Relaxed structures from a DFT study of these cases:
- an O vacancy with added N near the interface of amorphous SiO2 on amorphous InGaZnO4 (model 2)
- an O vacancy near the interface of amorphous SiO2 on amorphous InGaZnO4 (model 2)

They can include metastable forms and reference structures, such as a clean host or a free molecule. Learned potentials proposed many of the starting structures, and made any amorphous part.

A periodic cell (Ga20In20NO149Si35Zn20, charge -1), relaxed in r2SCAN:
245
Lattice="11 0 0 0 11 0 0 0 26.7144" pbc="T T T"
O 6.755 1.251 0.101
In 10.831 9.038 0.064
Zn 8.849 1.143 0.246
In 8.385 5.528 0.247
O 7.165 3.742 0.601
Zn 10.719 3.383 0.676
O 6.781 6.852 0.741
Zn 5.734 10.746 0.658
Ga 2.456 10.533 1.028
O 9.546 10.514 0.978
Zn 2.599 7.57 1.132
O 9.617 7.799 1.287
O 4.112 0.134 1.65
O 3.967 6.367 1.653
O 9.421 2.344 1.778
Zn 2.342 2.512 1.779
O 1.419 9.154 1.755
O 6.156 9.283 1.766
O 0.998 4.015 2.011
O 1.491 0.844 2.072
O 9.128 5.261 2.175
In 8.273 9.22 2.224
Zn 10.67 6.639 2.393
Zn 10.438 0.706 2.467
In 5.664 7.152 2.498
In 7.863 3.42 2.707
O 3.536 3.363 2.94
O 1.488 6.833 2.934
In 2.935 5.308 3.155
Ga 4.694 10.276 3.249
O 6.58 2.01 3.466
O 8.893 10.791 3.547
O 6.779 5.101 3.642
O 7.495 7.66 3.561
Ga 1.703 8.597 3.598
O 3.602 8.796 3.676
In 0.104 3.623 3.84
Ga 8.457 6.001 3.862
Zn 4.774 2.387 4.025
Zn 1.912 0.782 4.184
O 6.275 10.26 4.178
O 0.173 1.628 4.258
O 3.846 0.598 4.378
O 4.486 6.334 4.378
O 10.07 6.702 4.445
Ga 7.368 0.691 4.499
O 9.182 4.027 4.455
O 0.93 9.989 4.58
Zn 10.071 0.057 5.146
O 1.567 4.664 5.103
Zn 6.892 8.685 5.234
Ga 5.768 5.177 5.268
Ga 3.745 7.719 5.467
O 1.828 7.787 5.54
O 4.576 3.699 5.562
O 8.649 1.326 5.703
Ga 2.798 3.631 6.136
In 0.282 6.331 6.115
O 4.997 8.97 6.113
O 6.662 6.746 6.173
O 8.356 9.583 6.162
O 6.165 1.03 6.345
O 2.416 1.807 6.286
In 4.326 0.059 6.415
In 9.047 3.237 6.439
O 7.059 4.244 6.422
Ga 1.115 9.479 6.435
O 0.008 10.962 6.908
O 3.972 6.607 7.025
O 9.58 5.311 7.165
Zn 7.848 0.392 7.33
Zn 6.155 2.736 7.293
Ga 7.754 5.795 7.343
O 2.683 9.944 7.257
Ga 0.93 1.467 7.389
O 10.912 2.998 7.426
O 10.912 8.318 7.461
Zn 5.536 7.68 7.561
Ga 9.098 8.845 7.62
O 2.82 4.076 7.918
O 8.07 2.287 8.169
O 1.092 6.088 8.198
Ga 2.984 5.906 8.37
O 8.246 7.407 8.396
O 4.442 0.614 8.582
Zn -0.001 4.506 8.641
Zn 3.357 2.447 8.849
O 8.393 10.129 8.832
O 5.425 3.073 9.04
O 1.665 1.406 9.091
O 7.209 5.259 9.101
O 5.419 8.673 9.132
In 3.571 9.726 9.138
Ga 0.695 7.813 9.233
O 2.6 7.763 9.559
Ga 8.632 2.707 9.838
O 4.172 5.741 9.832
Ga 8.751 6.176 9.832
Ga 5.674 4.652 9.943
Zn 9.864 10.585 10.046
O 0.512 9.566 10.062
O 9.979 1.513 10.237
O 9.524 4.389 10.175
O 10.375 7.059 10.267
In 7.08 8.949 10.3
In 5.3 1.328 10.412
Ga 0.726 1.993 10.529
O 3.69 2.601 10.854
O 1.078 3.804 10.874
O 7.379 2.161 11.122
Ga 3.723 7.099 11.126
O 3.53 10.576 11.056
O 7.922 7.124 11.206
O 6.135 10.625 11.325
O 8.767 9.74 11.555
Ga 2.787 3.911 11.662
In 1.609 10.114 11.741
O 5.918 4.746 11.783
Zn 10.623 4.683 11.92
O 5.327 7.852 11.903
O 0.955 1.1 12.116
O 3.01 5.691 12.247
In 9.704 7.948 12.259
O 2.736 8.269 12.299
In 7.686 0.41 12.437
Zn 6.949 3.391 12.679
In 4.449 9.652 12.747
In 6.724 6.422 12.787
O 10.811 6.296 12.89
Zn 1.505 7.038 13.174
O 0.333 9.072 13.313
O 2.666 3.415 13.445
O 6.248 1.83 13.512
O 8.115 4.729 13.548
O 10.383 3.452 13.634
O 2.478 10.499 13.814
O 9.004 0.724 13.894
In 1.019 2.106 13.9
O 8.203 7.591 13.858
O 5.656 10.46 14.205
In 3.523 5.09 14.259
O 5.329 6.23 14.439
Si 1.173 9.86 14.492
Si 9.213 4.09 14.588
Si 5.676 0.974 14.77
O 0.207 0.073 15.024
O 2.221 6.496 15.11
O 4.215 1.515 15.231
Si 9.566 10.992 15.182
Si 8.202 8.118 15.383
O 9.014 9.501 15.393
O 8.335 3.042 15.473
O 4.063 8.246 15.646
Si 5.339 7.25 15.732
O 1.714 2.469 15.754
O 9.892 5.02 15.756
O 6.636 8.168 15.83
O 1.468 8.912 15.762
O 6.646 1.143 16.078
Si 3.246 2.409 16.138
O 3.978 3.973 16.144
Si 2.557 7.77 16.073
O 9.239 0.807 16.536
Si 8.023 1.868 16.532
O 8.879 7.226 16.532
O 5.137 6.233 16.981
Si 9.443 5.83 17.084
Si 4.694 4.751 17.436
O 3.284 1.949 17.679
O 2.577 7.541 17.66
O 5.958 3.933 17.944
O 7.987 2.431 18.048
O 8.313 5.06 17.954
O 10.634 6.176 18.126
O 0.893 0.699 18.311
Si 7.449 3.851 18.582
O 3.608 4.826 18.604
Si 2.109 1.726 18.759
O 9.958 9.721 19.112
O 1.423 3.122 19.211
Si 2.616 7.894 19.238
Si 10.934 0.005 19.434
O 3.048 9.416 19.548
Si 10.885 6.52 19.696
O 1.174 7.48 19.822
O 2.944 1.046 19.979
O 3.69 6.995 20.024
O 9.995 1.135 20.137
Si 3.778 5.396 20.121
O 7.437 3.911 20.199
O 9.7 7.411 20.378
O 0.102 5.09 20.456
Si 9.298 8.983 20.453
Si 1.242 3.933 20.604
O 0.972 10.492 20.581
Si 2.571 10.589 20.573
O 5.223 5.104 20.684
O 7.687 9.067 20.714
O 2.62 4.701 20.991
Si 6.472 4.422 21.413
O 7.736 0.608 21.478
Si 9.356 0.622 21.547
O 0.974 2.804 21.723
O 9.772 10.014 21.662
O 5.588 10.017 21.919
Si 7.188 10.113 21.89
O 3.103 10.493 22.077
O 5.893 3.183 22.271
O 7.139 5.536 22.345
O 9.919 1.528 22.746
Si 4.461 10.574 22.936
Si 0.341 2.23 23.087
O 8.536 7.569 23.344
O 4.888 1.051 23.419
O 7.726 9.961 23.413
O 9.335 5.05 23.519
Si 5.281 2.598 23.634
Si 8.051 6.036 23.595
O 1.219 1.191 23.972
O 3.897 3.328 24.131
O 0.246 3.462 24.092
O 0.676 5.978 24.272
Si 8.51 8.873 24.344
O 4.274 9.69 24.257
Si 10.563 4.836 24.516
O 2.756 7.496 24.584
O 6.393 2.819 24.799
O 9.941 9.252 24.922
N 7.376 5.97 25.127
Si 3.866 8.484 25.248
Si 1.83 6.385 25.319
O 5.112 7.486 25.417
Si 1.069 1.258 25.605
Si 3.348 3.532 25.647
O 7.457 8.656 25.6
O 2.665 5.004 25.765
Si 6.618 7.275 25.887
O 2.232 2.39 26.144
O 10.152 4.742 26.087
O 10.646 1.791 26.153
O 1.42 10.791 26.19
Si 6.22 2.776 26.427
O 4.619 3.169 26.638
O 1.152 7.115 26.594
O 3.47 9.069 26.694

A periodic cell (Ga20In20NO149Si35Zn20, charge -1), relaxed in r2SCAN:
245
Lattice="11 0 0 0 11 0 0 0 26.7144" pbc="T T T"
O 3.532 9.098 0.148
In 10.976 9.054 0.071
Zn 8.996 1.165 0.229
O 6.962 1.377 0.17
Zn 10.721 3.516 0.602
O 7.169 3.842 0.616
O 6.738 6.903 0.785
Zn 5.867 0.092 0.963
O 6.778 9.434 0.977
O 9.739 10.582 1.003
Ga 2.538 10.549 1.104
Zn 2.675 7.597 1.234
O 9.824 7.908 1.413
Zn 2.349 2.584 1.701
O 3.954 6.27 1.702
O 4.213 0.073 1.815
O 9.548 2.422 1.795
O 1.467 9.198 1.819
O 1.01 4.108 2.016
O 9.046 5.34 2.04
O 1.613 0.884 2.153
Zn 10.726 6.48 2.252
In 8.498 9.245 2.285
Zn 10.552 0.747 2.44
In 7.895 3.437 2.611
In 5.729 6.687 2.59
O 1.47 6.834 2.943
O 3.501 3.336 2.987
In 2.837 5.268 3.188
O 6.594 2.026 3.414
O 7.468 7.663 3.49
Ga 4.543 10.271 3.474
Ga 1.596 8.588 3.627
O 8.916 10.845 3.558
O 6.753 5.089 3.651
O 3.509 8.77 3.735
In 0.06 3.618 3.789
Ga 8.5 6.017 3.782
O 6.336 10.201 3.797
Zn 4.801 2.408 4.017
Zn 1.907 0.828 4.231
O 0.164 1.651 4.27
Ga 7.346 0.673 4.444
O 9.147 4.068 4.398
O 4.431 6.27 4.427
O 10.066 6.72 4.431
O 3.836 0.641 4.497
O 0.896 10.018 4.615
Zn 10.08 0.115 5.148
O 1.534 4.644 5.095
Zn 6.861 8.688 5.128
Ga 5.734 5.154 5.321
Ga 3.698 7.728 5.456
O 4.566 3.655 5.608
O 1.769 7.785 5.553
O 8.616 1.345 5.671
O 5.006 9.023 5.992
Ga 2.764 3.625 6.138
In 0.238 6.326 6.106
O 8.278 9.579 6.122
O 6.623 6.739 6.155
O 6.152 0.97 6.258
O 2.377 1.806 6.322
In 9.022 3.252 6.403
O 7.039 4.231 6.41
In 4.272 0.091 6.513
Ga 1.07 9.479 6.456
O 10.969 10.972 6.935
O 3.941 6.689 7.04
O 9.541 5.308 7.148
Zn 7.837 0.391 7.295
Zn 6.131 2.701 7.254
Ga 7.722 5.797 7.329
O 2.663 9.896 7.272
Ga 0.881 1.481 7.414
O 10.87 3.011 7.423
Zn 5.54 7.749 7.499
O 10.851 8.325 7.453
Ga 9.034 8.841 7.582
O 2.793 4.114 7.906
O 8.029 2.278 8.137
O 1.049 6.098 8.184
Ga 2.95 5.949 8.365
O 8.194 7.407 8.375
O 4.403 0.614 8.597
Zn 10.965 4.515 8.643
O 8.356 10.129 8.798
Zn 3.321 2.492 8.857
O 5.39 3.064 8.999
O 1.644 1.425 9.098
O 7.177 5.245 9.078
O 5.395 8.718 9.079
Ga 0.643 7.812 9.219
In 3.524 9.708 9.168
O 2.554 7.745 9.558
Ga 8.589 2.703 9.808
O 4.147 5.748 9.817
Ga 8.703 6.172 9.819
Ga 5.636 4.643 9.917
O 0.483 9.567 10.038
Zn 9.826 10.577 10.015
O 9.94 1.508 10.197
O 9.482 4.383 10.157
O 10.323 7.059 10.248
In 7.037 8.95 10.285
In 5.272 1.339 10.414
Ga 0.677 1.993 10.525
O 3.678 2.627 10.843
O 1.036 3.804 10.857
O 7.341 2.158 11.1
Ga 3.685 7.082 11.127
O 3.483 10.582 11.061
O 7.872 7.124 11.184
O 6.092 10.622 11.31
O 8.729 9.737 11.526
Ga 2.74 3.907 11.656
In 1.56 10.108 11.734
O 5.892 4.736 11.753
Zn 10.573 4.678 11.908
O 5.287 7.854 11.879
O 0.905 1.093 12.103
O 2.974 5.68 12.239
In 9.656 7.945 12.244
O 2.694 8.261 12.283
In 7.642 0.404 12.423
Zn 6.917 3.388 12.669
In 6.681 6.412 12.767
In 4.396 9.642 12.75
O 10.766 6.296 12.865
Zn 1.461 7.029 13.161
O 0.296 9.063 13.298
O 2.614 3.401 13.43
O 6.195 1.825 13.485
O 8.08 4.731 13.528
O 10.345 3.461 13.61
O 8.994 0.717 13.846
O 8.161 7.576 13.832
O 2.443 10.487 13.799
In 0.96 2.099 13.886
O 5.599 10.463 14.194
In 3.477 5.069 14.256
O 5.29 6.206 14.416
Si 1.14 9.848 14.479
Si 9.176 4.094 14.572
Si 5.62 0.98 14.753
O 0.175 0.061 15.005
O 2.171 6.487 15.069
Si 9.533 10.978 15.143
O 4.167 1.535 15.226
O 8.971 9.491 15.34
O 8.3 3.022 15.423
Si 8.168 8.102 15.359
O 4.028 8.223 15.608
O 1.646 2.464 15.734
Si 5.304 7.228 15.71
O 1.437 8.9 15.748
O 9.852 5.01 15.752
O 6.602 8.146 15.805
O 6.607 1.136 16.046
Si 2.521 7.749 16.042
Si 3.173 2.407 16.134
O 3.88 3.983 16.153
O 9.199 0.785 16.492
Si 7.992 1.853 16.489
O 8.866 7.228 16.506
O 5.101 6.216 16.96
Si 9.397 5.826 17.082
Si 4.661 4.735 17.425
O 2.55 7.481 17.618
O 3.19 1.935 17.665
O 5.93 3.871 17.829
O 8.234 5.059 17.903
O 7.986 2.414 17.999
O 10.558 6.159 18.159
O 0.769 0.771 18.396
Si 7.401 3.819 18.517
O 3.653 4.816 18.655
Si 2.041 1.755 18.784
O 1.429 3.176 19.248
Si 2.583 7.897 19.183
O 9.876 9.766 19.246
O 2.997 9.438 19.418
Si 10.868 0.041 19.551
Si 10.861 6.535 19.718
O 1.139 7.515 19.77
O 2.912 1.056 19.963
O 3.661 7.032 19.999
O 7.355 3.837 20.117
Si 3.821 5.441 20.154
O 9.948 1.137 20.33
O 9.702 7.424 20.433
O 0.142 5.13 20.492
Si 2.573 10.574 20.51
Si 9.303 8.987 20.607
O 0.976 10.485 20.608
Si 1.279 3.977 20.652
O 5.282 5.241 20.722
O 2.671 4.73 21.028
O 7.714 9.053 20.962
Si 6.542 4.483 21.378
Si 9.403 0.603 21.776
O 1.009 2.838 21.762
O 9.842 9.994 21.818
O 7.782 0.547 21.858
O 3.205 10.407 21.954
O 7.456 5.53 22.138
Si 7.264 10.021 22.224
O 5.919 3.307 22.292
O 5.673 9.883 22.315
O 10.039 1.54 22.92
Si 4.409 10.612 22.996
Si 0.466 2.279 23.172
O 4.822 1.142 23.263
O 9.64 5.041 23.41
O 8.824 7.434 23.383
Si 5.303 2.639 23.607
Si 8.224 5.894 23.551
O 7.881 9.774 23.704
O 1.372 1.219 24.022
O 3.95 3.374 24.18
O 0.501 3.51 24.192
O 0.977 6.03 24.276
Si 8.888 8.686 24.398
O 3.923 9.95 24.376
Si 10.797 4.925 24.495
O 6.423 2.681 24.779
O 3.232 7.388 24.822
O 10.34 9.197 24.832
N 7.327 5.593 24.891
Si 2.073 6.402 25.402
Si 4.028 8.693 25.384
O 5.604 8.367 25.488
Si 1.181 1.283 25.648
Si 3.453 3.538 25.708
O 8.196 8.307 25.838
O 2.78 4.987 25.922
O 10.315 4.91 26.06
O 10.753 1.839 26.167
O 2.339 2.398 26.243
O 1.529 10.836 26.268
Si 6.327 2.833 26.392
O 1.314 7.167 26.609
Si 6.77 8.227 26.571
O 4.722 3.133 26.675
In 8.274 5.601 26.666

A periodic cell (Ga20In20NO149Si35Zn20, charge -1), relaxed in r2SCAN:
245
Lattice="11 0 0 0 11 0 0 0 26.7144" pbc="T T T"
O 3.509 9.05 0.146
In 10.946 9.098 0.081
Zn 9.049 1.343 0.183
In 8.259 5.816 0.233
Zn 10.787 3.649 0.63
Zn 6.003 0.614 0.792
O 6.76 9.754 0.821
O 7.001 4.169 0.888
O 6.587 7.109 0.883
O 9.72 10.686 0.93
Ga 2.61 10.557 1.071
Zn 2.612 7.561 1.216
O 9.714 7.999 1.425
O 4.349 0.15 1.659
Zn 2.454 2.596 1.684
O 3.87 6.234 1.717
O 1.472 9.241 1.799
O 9.642 2.559 1.89
O 1.103 4.116 2.029
O 1.7 0.892 2.136
O 9.113 5.447 2.174
In 8.371 9.358 2.272
Zn 10.613 0.768 2.378
Zn 10.634 6.73 2.483
In 7.852 3.457 2.614
In 5.645 6.599 2.64
O 3.548 3.351 3.015
O 1.446 6.904 2.98
In 2.75 5.249 3.194
Ga 4.64 10.33 3.325
O 6.608 1.978 3.377
O 7.42 7.665 3.491
O 8.966 10.89 3.535
Ga 1.688 8.665 3.608
In 10.968 3.595 3.683
O 6.733 5.09 3.735
O 3.595 8.822 3.671
O 6.412 10.193 3.758
Ga 8.445 6.039 3.892
Zn 4.845 2.428 4.031
Zn 1.97 0.867 4.21
O 0.21 1.658 4.231
O 3.907 0.633 4.435
O 9.126 4.101 4.442
O 4.395 6.258 4.45
Ga 7.388 0.678 4.452
O 10 6.808 4.535
O 0.964 10.055 4.613
Zn 10.143 0.161 5.112
O 1.502 4.642 5.079
Zn 6.865 8.685 5.121
Ga 5.706 5.158 5.384
Ga 3.724 7.742 5.453
O 4.569 3.643 5.641
O 1.814 7.811 5.552
O 8.657 1.356 5.673
O 5.031 9.017 5.998
Ga 2.745 3.622 6.11
In 0.268 6.328 6.111
O 8.268 9.584 6.127
O 6.185 0.966 6.233
O 6.638 6.733 6.175
O 2.39 1.792 6.282
In 9.04 3.26 6.426
O 7.04 4.229 6.45
Ga 1.096 9.486 6.445
In 4.301 0.079 6.464
O 10.982 10.97 6.92
O 3.973 6.68 7.041
O 9.557 5.305 7.183
Zn 7.872 0.385 7.285
Zn 6.145 2.681 7.263
O 2.687 9.915 7.258
Ga 0.904 1.474 7.398
O 10.889 3.001 7.44
Ga 7.736 5.791 7.351
O 10.874 8.326 7.444
Zn 5.561 7.751 7.511
Ga 9.055 8.837 7.566
O 2.788 4.103 7.886
O 8.041 2.264 8.146
O 1.07 6.099 8.183
Ga 2.969 5.935 8.35
O 8.211 7.412 8.384
O 4.436 0.616 8.567
Zn 10.988 4.511 8.653
Zn 3.343 2.488 8.834
O 8.382 10.123 8.794
O 5.406 3.06 9.007
O 1.668 1.414 9.082
O 7.185 5.255 9.101
O 5.409 8.715 9.09
In 3.543 9.719 9.149
Ga 0.662 7.816 9.213
O 2.575 7.754 9.547
Ga 8.597 2.698 9.817
O 4.147 5.731 9.814
Ga 8.725 6.173 9.826
Ga 5.646 4.638 9.924
O 0.502 9.574 10.022
Zn 9.843 10.576 10.011
O 9.952 1.506 10.198
O 9.487 4.38 10.169
O 10.344 7.063 10.25
In 7.068 8.952 10.268
In 5.273 1.327 10.409
Ga 0.694 1.988 10.503
O 3.676 2.617 10.829
O 1.038 3.802 10.842
O 3.498 10.585 11.048
O 7.348 2.153 11.111
Ga 3.69 7.081 11.111
O 7.886 7.124 11.19
O 6.103 10.613 11.31
O 8.741 9.739 11.524
Ga 2.743 3.903 11.638
In 1.572 10.107 11.721
O 5.885 4.729 11.764
Zn 10.571 4.662 11.913
O 5.287 7.839 11.882
O 0.914 1.092 12.087
O 2.971 5.675 12.224
In 9.661 7.942 12.249
O 2.696 8.26 12.27
In 7.647 0.401 12.423
Zn 6.906 3.377 12.68
In 4.405 9.634 12.734
In 6.684 6.407 12.766
O 10.761 6.284 12.866
Zn 1.466 7.008 13.124
O 0.289 9.068 13.275
O 2.619 3.388 13.412
O 6.178 1.815 13.494
O 8.071 4.718 13.542
O 10.341 3.451 13.62
O 8.16 7.568 13.84
O 2.434 10.486 13.79
O 8.979 0.699 13.865
In 0.964 2.088 13.872
In 3.485 5.05 14.238
O 5.573 10.453 14.203
O 5.289 6.19 14.42
Si 1.131 9.839 14.463
Si 9.168 4.078 14.583
Si 5.604 0.968 14.763
O 0.168 0.046 15.008
O 2.161 6.462 15.026
Si 9.528 10.961 15.157
O 4.159 1.527 15.263
O 8.293 3.003 15.433
Si 8.155 8.09 15.368
O 8.973 9.47 15.361
O 4.01 8.197 15.614
O 1.63 2.455 15.725
Si 5.294 7.213 15.712
O 1.422 8.875 15.721
O 9.832 4.993 15.772
O 6.585 8.143 15.801
O 6.601 1.113 16.05
Si 2.497 7.715 16.008
Si 3.149 2.402 16.151
O 3.85 3.98 16.161
O 9.193 0.769 16.507
Si 7.982 1.832 16.496
O 8.827 7.205 16.523
O 5.101 6.203 16.966
Si 9.36 5.805 17.099
Si 4.636 4.728 17.43
O 2.488 7.405 17.577
O 3.137 1.951 17.691
O 5.892 3.842 17.834
O 8.197 5.034 17.921
O 7.961 2.392 18.009
O 10.509 6.139 18.188
O 0.695 0.831 18.44
Si 7.361 3.793 18.524
O 3.634 4.824 18.664
Si 2.001 1.773 18.824
Si 2.531 7.889 19.12
O 1.42 3.199 19.309
O 2.91 9.448 19.276
O 9.812 9.799 19.26
Si 10.812 0.065 19.584
Si 10.826 6.537 19.735
O 1.102 7.519 19.75
O 2.867 1.031 19.982
O 3.63 7.073 19.959
O 7.294 3.811 20.128
Si 3.799 5.486 20.146
O 9.906 1.124 20.431
Si 2.529 10.52 20.447
O 0.115 5.152 20.54
O 9.674 7.434 20.46
Si 9.276 9.001 20.616
O 0.935 10.455 20.59
Si 1.269 4.015 20.702
O 5.276 5.315 20.704
O 2.656 4.792 21.045
O 7.688 9.056 20.982
Si 6.352 4.31 21.361
O 0.995 2.894 21.827
O 3.194 10.193 21.848
Si 9.425 0.559 21.891
O 9.845 9.946 21.859
O 5.533 3.098 22.021
O 7.811 0.486 22.066
Si 7.252 9.952 22.299
O 5.662 9.889 22.397
O 7.183 5.111 22.45
O 10.101 1.5 23.011
Si 4.3 10.536 22.961
O 4.507 1.092 23.208
Si 0.498 2.311 23.244
Si 5.065 2.574 23.482
O 9.506 4.755 23.519
O 8.45 6.981 23.749
O 7.869 9.483 23.715
Si 8.023 5.395 23.802
O 1.438 1.273 24.072
O 3.769 3.419 24.052
O 0.805 6.089 24.241
O 0.533 3.539 24.278
O 3.802 9.897 24.344
Si 8.77 8.379 24.493
O 6.242 2.655 24.552
Si 10.725 4.906 24.55
O 3.154 7.378 24.776
O 10.251 8.837 24.85
N 7.352 4.866 25.258
Si 1.942 6.45 25.348
Si 3.956 8.667 25.364
O 5.551 8.367 25.452
Si 3.474 3.673 25.625
Si 1.296 1.359 25.703
O 2.615 5.028 25.846
O 8.081 8.118 25.96
Si 6.537 3.479 26.059
O 10.235 5.012 26.107
O 10.895 1.946 26.268
O 2.512 2.422 26.276
O 1.562 10.868 26.264
O 4.86 3.586 26.44
O 1.243 7.238 26.574
Si 6.635 8.403 26.632
O 7.171 1.867 26.701

A periodic cell (Ga20In20NO149Si35Zn20, charge +1, net moment 2 μB), relaxed in r2SCAN:
245
Lattice="11 0 0 0 11 0 0 0 26.7144" pbc="T T T"
O 3.507 9.03 0.149
In 10.998 9.033 0.095
O 6.982 1.505 0.162
Zn 9.027 1.151 0.263
In 8.493 5.918 0.299
Zn 10.707 3.51 0.639
O 7.261 4.03 0.577
O 6.686 6.936 0.752
O 6.847 9.537 0.785
Zn 5.904 0.215 0.998
O 9.733 10.517 1.008
Ga 2.543 10.508 1.118
Zn 2.648 7.541 1.25
O 9.657 7.745 1.249
O 3.946 6.22 1.687
O 4.237 0.022 1.788
O 9.515 2.397 1.798
Zn 2.341 2.532 1.756
O 1.422 9.162 1.816
O 1.006 4.05 2.021
O 1.625 0.827 2.167
O 9.129 5.303 2.2
In 8.434 9.242 2.282
Zn 10.562 0.715 2.476
Zn 10.674 6.619 2.465
In 7.888 3.424 2.634
In 5.695 6.641 2.618
O 1.483 6.835 2.944
O 3.544 3.323 2.954
In 2.824 5.229 3.202
O 6.59 1.974 3.358
O 7.463 7.625 3.444
Ga 4.572 10.245 3.467
O 8.94 10.815 3.546
O 6.745 5.056 3.659
Ga 1.641 8.587 3.659
O 3.542 8.736 3.687
O 6.386 10.171 3.707
In 0.047 3.608 3.816
Ga 8.47 5.963 3.927
Zn 4.807 2.384 4.029
O 0.154 1.631 4.244
Zn 1.916 0.827 4.3
O 9.135 4.061 4.448
O 4.427 6.241 4.418
O 3.868 0.608 4.49
Ga 7.352 0.66 4.457
O 10.044 6.763 4.468
O 0.921 10.009 4.625
O 1.534 4.638 5.072
Zn 6.893 8.67 5.117
Zn 10.077 0.082 5.168
Ga 5.709 5.126 5.355
Ga 3.719 7.704 5.462
O 1.797 7.766 5.544
O 4.547 3.63 5.593
O 8.637 1.347 5.658
O 5.039 9.002 5.939
Ga 2.748 3.608 6.136
O 6.664 6.721 6.1
O 8.32 9.562 6.086
O 6.187 0.943 6.213
In 0.236 6.332 6.162
O 2.341 1.79 6.26
O 7.024 4.212 6.418
In 4.311 0.059 6.513
In 9.04 3.242 6.457
Ga 1.089 9.474 6.473
O 10.984 10.962 6.936
O 4.001 6.651 7.023
O 9.541 5.305 7.122
Zn 7.873 0.383 7.302
Zn 6.154 2.666 7.277
Ga 7.729 5.784 7.327
O 2.702 9.864 7.25
Ga 0.886 1.476 7.42
O 10.902 3.024 7.438
O 10.868 8.306 7.438
Zn 5.586 7.742 7.482
Ga 9.045 8.827 7.576
O 2.795 4.106 7.894
O 8.037 2.261 8.142
O 1.073 6.087 8.19
Ga 2.979 5.949 8.359
O 8.189 7.395 8.351
O 4.426 0.617 8.571
Zn 0.07 4.47 8.742
O 8.373 10.116 8.777
Zn 3.343 2.498 8.861
O 5.396 3.055 9.002
O 5.422 8.746 9.03
O 1.676 1.415 9.082
O 7.187 5.233 9.068
Ga 0.663 7.81 9.231
In 3.541 9.711 9.169
O 2.578 7.743 9.535
Ga 8.599 2.691 9.824
O 4.162 5.742 9.807
Ga 8.713 6.161 9.812
Ga 5.65 4.636 9.919
O 0.5 9.568 10.023
Zn 9.827 10.563 10.021
O 9.964 1.497 10.153
O 9.487 4.374 10.158
O 10.326 7.058 10.229
In 7.027 8.933 10.297
In 5.266 1.335 10.431
Ga 0.696 1.979 10.509
O 3.674 2.631 10.84
O 1.037 3.815 10.789
O 3.491 10.596 11.048
O 7.348 2.146 11.102
Ga 3.695 7.078 11.121
O 7.88 7.111 11.173
O 6.09 10.614 11.299
O 8.725 9.729 11.517
Ga 2.733 3.917 11.643
O 5.897 4.732 11.749
In 1.567 10.113 11.729
O 5.303 7.862 11.842
Zn 10.574 4.669 11.911
O 0.91 1.1 12.091
O 2.972 5.687 12.223
In 9.656 7.939 12.243
O 2.708 8.265 12.268
In 7.623 0.387 12.436
Zn 6.92 3.384 12.671
In 4.396 9.639 12.744
O 10.781 6.296 12.848
In 6.684 6.408 12.764
Zn 1.461 7.055 13.17
O 0.306 9.058 13.289
O 2.579 3.422 13.415
O 6.17 1.829 13.47
O 8.077 4.736 13.524
O 10.339 3.463 13.596
O 8.982 0.724 13.842
O 8.161 7.575 13.823
O 2.445 10.49 13.784
In 0.948 2.099 13.882
In 3.455 5.086 14.248
O 5.61 10.463 14.175
O 5.27 6.231 14.396
Si 1.141 9.857 14.47
Si 9.174 4.097 14.564
Si 5.608 0.979 14.742
O 0.172 0.075 14.98
O 2.173 6.512 15.091
Si 9.531 10.979 15.132
O 4.152 1.519 15.226
Si 8.167 8.106 15.35
O 8.981 9.488 15.327
O 8.298 3.026 15.417
O 4.028 8.252 15.611
O 1.637 2.469 15.727
O 9.854 5.011 15.745
Si 5.296 7.246 15.695
O 6.603 8.151 15.796
O 1.433 8.926 15.751
O 6.599 1.137 16.03
Si 3.165 2.411 16.119
O 3.885 3.982 16.126
Si 2.524 7.784 16.054
O 9.196 0.782 16.486
Si 7.986 1.846 16.468
O 8.861 7.232 16.503
O 5.086 6.227 16.942
Si 9.398 5.832 17.069
Si 4.64 4.748 17.401
O 2.555 7.567 17.644
O 3.172 1.973 17.664
O 5.903 3.897 17.856
O 8.24 5.06 17.903
O 7.964 2.409 17.982
O 10.554 6.171 18.156
O 0.76 0.774 18.406
Si 7.395 3.82 18.482
O 3.601 4.837 18.613
Si 2.021 1.781 18.772
Si 2.575 7.939 19.216
O 1.367 3.181 19.257
O 9.888 9.775 19.27
O 3.001 9.463 19.536
Si 10.869 0.061 19.57
Si 10.851 6.552 19.706
O 1.123 7.538 19.787
O 2.898 1.108 19.961
O 3.643 7.037 20.012
O 7.362 3.824 20.1
Si 3.764 5.442 20.111
O 9.924 1.138 20.355
O 9.678 7.424 20.444
O 0.104 5.152 20.513
Si 9.292 8.995 20.603
Si 2.567 10.649 20.562
Si 1.236 3.989 20.651
O 5.226 5.191 20.685
O 0.967 10.547 20.663
O 2.634 4.735 21.012
O 7.695 9.059 20.964
Si 6.47 4.417 21.301
Si 9.4 0.593 21.796
O 0.973 2.882 21.804
O 7.776 0.553 21.905
O 9.814 9.976 21.85
O 3.2 10.611 22.024
O 7.339 5.519 22.114
Si 7.227 10.034 22.207
O 5.913 3.275 22.288
O 5.636 9.915 22.304
O 10.04 1.511 22.956
Si 4.422 10.665 23.054
Si 0.46 2.263 23.194
Si 8.341 5.944 23.263
O 8.876 7.449 23.275
O 9.606 4.966 23.369
O 4.974 1.127 23.485
Si 5.349 2.679 23.663
O 7.804 9.717 23.708
O 1.39 1.233 24.048
O 3.973 3.39 24.203
O 0.434 3.48 24.25
O 0.88 6.022 24.296
Si 8.861 8.683 24.361
O 3.906 9.94 24.392
Si 10.748 4.89 24.517
O 6.5 2.987 24.791
O 3.158 7.377 24.775
N 7.644 5.684 24.887
O 10.267 9.18 24.879
Si 2.021 6.393 25.391
O 5.543 8.26 25.429
Si 3.968 8.663 25.368
Si 1.217 1.275 25.677
Si 3.463 3.546 25.734
O 8.1 8.038 25.688
O 2.728 4.979 25.896
O 10.136 4.908 26.038
O 10.796 1.838 26.222
O 2.395 2.373 26.261
O 1.538 10.809 26.271
Si 6.385 2.984 26.426
Si 6.708 8.253 26.517
O 1.273 7.157 26.6
O 4.769 3.234 26.689
